Relaxed structures: I41/a SrMoO4(001) on F-43m BeSe(110)

2 cells of SrMoO4(001) on 3 of BeSe(110), with [100] along [001]; the film is strained by +1.4% and −4.4% in the plane and +1.8% along its normal. The learned potential PET-MAD placed the film on the substrate, for up to three pairs of terminations. DFT then relaxed up to 6 Å on each side of the interface, with the rest of the substrate held and the rest of the film rigid, and the same atoms of each slab alone.

The interface (30 Be, 14 Mo, 56 O, 30 Se and 14 Sr atoms), relaxed in r2SCAN+rVV10:
144
Lattice="0 5.1555 0 -10.9365 0 0 0 0 51.84" pbc="T T F"
Se -10.934 1.208 6.541
Se -7.289 1.208 6.541
Se -3.643 1.208 6.541
Be -9.112 2.209 7.088
Be -5.466 2.209 7.088
Be -1.821 2.209 7.088
Be -10.934 0.011 8.419
Be -7.288 0.011 8.419
Be -3.643 0.011 8.419
Se -9.112 3.871 8.481
Se -5.467 3.871 8.481
Se -1.821 3.871 8.481
Se -7.29 1.28 10.288
Se -3.645 1.28 10.288
Se 0.001 1.28 10.288
Be -9.112 2.573 10.31
Be -5.467 2.573 10.31
Be -1.821 2.573 10.31
Be -7.291 0 12.109
Be -3.646 0 12.109
Be 0 0 12.109
Se -9.114 3.867 12.109
Se -5.468 3.867 12.109
Se -1.823 3.867 12.109
Se -7.291 1.289 13.932
Se -3.646 1.289 13.932
Se 0 1.289 13.932
Be -9.114 2.578 13.932
Be -5.468 2.578 13.932
Be -1.823 2.578 13.932
Be -7.291 0 15.755
Be -3.646 0 15.755
Be 0 0 15.755
Se -9.114 3.867 15.755
Se -5.468 3.867 15.755
Se -1.823 3.867 15.755
Se -7.291 1.289 17.578
Se -3.646 1.289 17.578
Se 0 1.289 17.578
Be -9.114 2.578 17.578
Be -5.468 2.578 17.578
Be -1.823 2.578 17.578
Be -3.651 5.134 19.347
Be -10.93 0.006 19.413
Be -7.312 0.007 19.416
Se -9.121 3.855 19.423
Se -5.486 3.865 19.389
Se -1.817 3.865 19.392
Se -3.653 1.321 21.138
Be -5.51 2.565 21.206
Be -1.805 2.567 21.212
Se -7.31 1.28 21.259
Se -0.011 1.271 21.257
Be -9.13 2.574 21.281
Be -3.648 4.809 22.445
Se -5.432 3.83 23.041
Se -9.13 3.797 23.136
Se -1.905 3.778 23.081
Be -7.298 5.113 23.092
Be -0.048 5.083 23.07
O -7.234 0.742 24.485
O -0.13 0.706 24.471
O -2.869 1.166 25.84
Mo -1.11 1.423 25.798
O -6.49 3.222 25.751
O -0.853 3.139 25.891
Sr -4.06 4.013 25.918
Mo -6.936 1.572 26.024
Sr -9.544 4.172 26.152
O -8.53 1.682 26.842
O -5.623 0.738 26.906
O -0.357 0.694 27.23
O -2.71 4.441 28.111
O -8.08 4.51 28.193
O -5.468 3.206 28.293
O -10.858 3.309 28.349
Sr -4.145 1.232 29.127
Sr -9.635 1.282 29.155
Mo -6.81 3.865 29.23
Mo -1.366 3.905 29.159
O -2.116 2.575 30.066
O -6.106 0.023 30.198
O -0.744 0.042 30.194
O -7.608 2.579 30.154
O -10.388 2.634 31.201
O -4.92 2.634 31.201
O -8.857 5.139 31.205
O -3.388 5.139 31.205
Sr -6.888 1.307 32.201
Sr -1.42 1.307 32.201
Mo -9.623 3.885 32.197
Mo -4.155 3.885 32.197
O -8.344 3.161 33.185
O -2.875 3.161 33.185
O -10.906 4.603 33.187
O -5.438 4.603 33.187
O -8.342 0.584 34.233
O -2.874 0.584 34.233
O -10.904 2.026 34.233
O -5.435 2.026 34.233
Mo -9.622 1.307 35.222
Mo -4.154 1.307 35.222
Sr -6.888 3.884 35.219
Sr -1.42 3.884 35.219
O -10.387 0.054 36.217
O -4.919 0.054 36.217
O -8.855 2.559 36.217
O -3.387 2.559 36.217
O -7.654 0.056 37.252
O -2.186 0.056 37.252
O -6.122 2.561 37.255
O -0.654 2.561 37.255
Mo -6.889 1.308 38.248
Mo -1.421 1.308 38.248
Sr -9.622 3.884 38.252
Sr -4.154 3.884 38.252
O -5.61 0.583 39.236
O -0.141 0.583 39.236
O -8.172 2.025 39.238
O -2.704 2.025 39.238
O -5.605 3.151 40.287
O -0.136 3.151 40.287
O -8.174 4.614 40.287
O -2.706 4.614 40.287
Sr -9.623 1.307 41.281
Sr -4.154 1.307 41.281
Mo -6.888 3.885 41.262
Mo -1.42 3.885 41.262
O -7.664 2.633 42.247
O -2.195 2.633 42.247
O -6.115 5.142 42.243
O -0.647 5.142 42.243
O -8.792 -0.001 43.318
O -3.324 -0.001 43.318
O -10.458 2.621 43.308
O -4.989 2.621 43.308
Sr -6.891 1.31 44.259
Sr -1.423 1.31 44.259
Mo -9.627 3.885 44.261
Mo -4.159 3.885 44.261
O -8.423 3.077 45.247
O -2.955 3.077 45.247
O -10.836 4.689 45.244
O -5.368 4.689 45.244

The strained slab of I41/a SrMoO4(001) alone (14 Mo, 56 O and 14 Sr atoms), relaxed in r2SCAN+rVV10:
84
Lattice="0 5.1555 0 -10.9365 0 0 0 0 33.6" pbc="T T F"
O -7.741 0.125 6.813
O -2.272 0.125 6.813
O -6.085 2.451 6.813
O -0.616 2.451 6.813
Mo -6.91 1.286 7.825
Mo -1.442 1.286 7.825
Sr -9.643 3.862 7.759
Sr -4.175 3.862 7.759
O -5.606 0.45 8.738
O -0.138 0.45 8.738
O -8.21 2.122 8.744
O -2.742 2.122 8.744
O -5.631 3.073 9.739
O -0.163 3.073 9.739
O -8.186 4.654 9.739
O -2.718 4.654 9.739
Sr -9.644 1.285 10.739
Sr -4.175 1.285 10.739
Mo -6.91 3.863 10.693
Mo -1.441 3.863 10.693
O -7.673 2.636 11.71
O -2.205 2.636 11.71
O -6.146 5.09 11.709
O -0.678 5.09 11.709
O -10.409 2.611 12.76
O -4.941 2.611 12.76
O -8.878 5.117 12.763
O -3.41 5.117 12.763
Sr -6.91 1.284 13.759
Sr -1.441 1.284 13.759
Mo -9.645 3.863 13.756
Mo -4.176 3.863 13.756
O -8.365 3.139 14.744
O -2.897 3.139 14.744
O -10.928 4.581 14.746
O -5.459 4.581 14.746
O -8.364 0.562 15.791
O -2.895 0.562 15.791
O -10.925 2.004 15.792
O -5.457 2.004 15.792
Mo -9.643 1.284 16.781
Mo -4.175 1.284 16.781
Sr -6.909 3.862 16.777
Sr -1.441 3.862 16.777
O -10.409 0.032 17.775
O -4.94 0.032 17.775
O -8.877 2.536 17.776
O -3.409 2.536 17.776
O -7.675 0.034 18.811
O -2.207 0.034 18.811
O -6.144 2.539 18.814
O -0.675 2.539 18.814
Mo -6.911 1.285 19.806
Mo -1.442 1.285 19.806
Sr -9.644 3.862 19.81
Sr -4.176 3.862 19.81
O -5.631 0.561 20.794
O -0.163 0.561 20.794
O -8.193 2.003 20.796
O -2.725 2.003 20.796
O -5.626 3.129 21.846
O -0.158 3.129 21.846
O -8.196 4.592 21.846
O -2.727 4.592 21.846
Sr -9.644 1.284 22.84
Sr -4.176 1.284 22.84
Mo -6.909 3.863 22.82
Mo -1.441 3.863 22.82
O -7.685 2.611 23.805
O -2.217 2.611 23.805
O -6.137 5.12 23.802
O -0.668 5.12 23.802
O -10.479 2.599 24.867
O -5.011 2.599 24.867
O -8.814 5.133 24.876
O -3.345 5.133 24.876
Sr -6.912 1.288 25.817
Sr -1.444 1.288 25.817
Mo -9.648 3.863 25.819
Mo -4.18 3.863 25.819
O -8.445 3.054 26.805
O -2.977 3.054 26.805
O -10.858 4.667 26.803
O -5.389 4.667 26.803
